Relaxed structures: Fm-3m Ar(100) on Fm-3m PrN(100)

5 cells of Ar(100) on 5 of PrN(100), with [03-1] along [01-3]; the film is strained by +0.5% and +0.5% in the plane and −0.6% along its normal. The learned potential PET-MAD placed the film on the substrate, for up to three pairs of terminations. DFT then relaxed up to 6 Å on each side of the interface, with the rest of the substrate held and the rest of the film rigid, and the same atoms of each slab alone.

The interface (Ar35N45Pr45), relaxed in r2SCAN+rVV10:
125
Lattice="3.6786 7.3572 0 -7.3572 3.6786 0 0 0 53.76" pbc="T T F"
Pr 0.002 0.002 6.689
Pr -3.677 3.68 6.689
Pr 0.002 3.68 6.689
Pr -3.677 7.359 6.689
Pr 0.002 7.359 6.689
N -1.843 1.831 6.797
N -5.522 5.51 6.797
N -1.843 5.51 6.797
N 1.835 5.51 6.797
N -1.843 9.188 6.797
N -0.002 0.002 9.164
N -3.681 3.681 9.164
N -0.002 3.681 9.164
N -3.681 7.36 9.164
N -0.002 7.36 9.164
Pr -1.838 1.839 9.254
Pr -5.516 5.518 9.254
Pr -1.838 5.518 9.254
Pr 1.841 5.518 9.254
Pr -1.838 9.196 9.254
Pr 0 0 11.887
N -1.839 1.839 11.887
Pr -3.679 3.679 11.887
Pr 0 3.679 11.887
N -5.518 5.518 11.887
N -1.839 5.518 11.887
N 1.839 5.518 11.887
Pr -3.679 7.357 11.887
Pr 0 7.357 11.887
N -1.839 9.197 11.887
N 0 0 14.488
Pr -1.839 1.839 14.488
N -3.679 3.679 14.488
N 0 3.679 14.488
Pr -5.518 5.518 14.488
Pr -1.839 5.518 14.488
Pr 1.839 5.518 14.488
N -3.679 7.357 14.488
N 0 7.357 14.488
Pr -1.839 9.197 14.488
Pr 0 0 17.089
N -1.839 1.839 17.089
Pr -3.679 3.679 17.089
Pr 0 3.679 17.089
N -5.518 5.518 17.089
N -1.839 5.518 17.089
N 1.839 5.518 17.089
Pr -3.679 7.357 17.089
Pr 0 7.357 17.089
N -1.839 9.197 17.089
N 0 0 19.691
Pr -1.839 1.839 19.691
N -3.679 3.679 19.691
N 0 3.679 19.691
Pr -5.518 5.518 19.691
Pr -1.839 5.518 19.691
Pr 1.839 5.518 19.691
N -3.679 7.357 19.691
N 0 7.357 19.691
Pr -1.839 9.197 19.691
Pr 0 0 22.292
N -1.839 1.839 22.292
Pr -3.679 3.679 22.292
Pr 0 3.679 22.292
N -5.518 5.518 22.292
N -1.839 5.518 22.292
N 1.839 5.518 22.292
Pr -3.679 7.357 22.292
Pr 0 7.357 22.292
N -1.839 9.197 22.292
Pr -1.839 1.84 24.907
Pr -5.517 5.517 24.907
Pr -1.84 5.517 24.907
Pr 1.84 5.518 24.906
Pr -1.838 9.197 24.907
N 0 0 24.961
N -3.678 3.678 24.964
N 0 3.679 24.96
N -3.678 7.357 24.96
N 0 7.357 24.961
N -1.841 1.844 27.341
N -5.516 5.521 27.34
N -1.841 5.52 27.341
N 1.839 5.522 27.34
N -1.838 9.203 27.341
Pr -3.678 3.677 27.44
Pr 0 3.678 27.431
Pr -3.679 7.355 27.431
Pr 0.002 7.357 27.433
Pr -3.677 11.034 27.432
Ar 0.354 3.575 30.809
Ar -0.159 7.033 30.84
Ar 3.324 7.53 30.811
Ar -3.561 7.737 30.797
Ar -3.66 3.73 30.95
Ar 1.923 5.688 33.67
Ar -6.081 4.319 33.84
Ar -1.062 3.494 33.925
Ar -3.133 6.407 33.92
Ar -0.285 8.734 33.872
Ar -1.358 0.947 36.454
Ar -3.565 3.89 36.454
Ar -0.622 6.097 36.454
Ar -5.772 6.833 36.454
Ar -2.829 9.04 36.454
Ar -0.99 3.522 39.026
Ar -6.14 4.258 39.026
Ar 1.953 5.729 39.026
Ar -3.197 6.465 39.026
Ar -0.254 8.672 39.026
Ar -1.358 0.947 41.598
Ar -3.565 3.89 41.598
Ar -0.622 6.097 41.598
Ar -5.772 6.833 41.598
Ar -2.829 9.04 41.598
Ar -1.001 3.508 44.305
Ar -6.151 4.243 44.305
Ar 1.942 5.715 44.305
Ar -3.208 6.451 44.305
Ar -0.265 8.658 44.305
Ar -1.379 0.925 47.031
Ar 1.564 3.132 47.031
Ar -3.586 3.868 47.031
Ar -0.643 6.075 47.031
Ar -2.85 9.018 47.031

The strained slab of Fm-3m Ar(100) alone (Ar35), relaxed in r2SCAN+rVV10:
35
Lattice="3.6786 7.3572 0 -7.3572 3.6786 0 0 0 30.24" pbc="T T F"
Ar -1.327 0.99 7.115
Ar -3.534 3.933 7.115
Ar -0.591 6.14 7.115
Ar -5.741 6.876 7.115
Ar -2.798 9.083 7.115
Ar -0.948 3.573 9.842
Ar -6.098 4.308 9.842
Ar 1.995 5.78 9.842
Ar -3.155 6.516 9.842
Ar -0.213 8.723 9.842
Ar -1.305 1.012 12.548
Ar -3.512 3.955 12.548
Ar -0.569 6.162 12.548
Ar -5.719 6.898 12.548
Ar -2.776 9.105 12.548
Ar -0.937 3.587 15.12
Ar -6.087 4.322 15.12
Ar 2.006 5.794 15.12
Ar -3.144 6.53 15.12
Ar -0.201 8.737 15.12
Ar -1.305 1.012 17.692
Ar -3.512 3.955 17.692
Ar -0.569 6.162 17.692
Ar -5.719 6.898 17.692
Ar -2.776 9.105 17.692
Ar -0.948 3.572 20.399
Ar -6.098 4.308 20.399
Ar 1.995 5.779 20.399
Ar -3.155 6.515 20.399
Ar -0.212 8.722 20.399
Ar -1.326 0.99 23.125
Ar -3.533 3.933 23.125
Ar -0.59 6.14 23.125
Ar -5.74 6.875 23.125
Ar -2.797 9.083 23.125
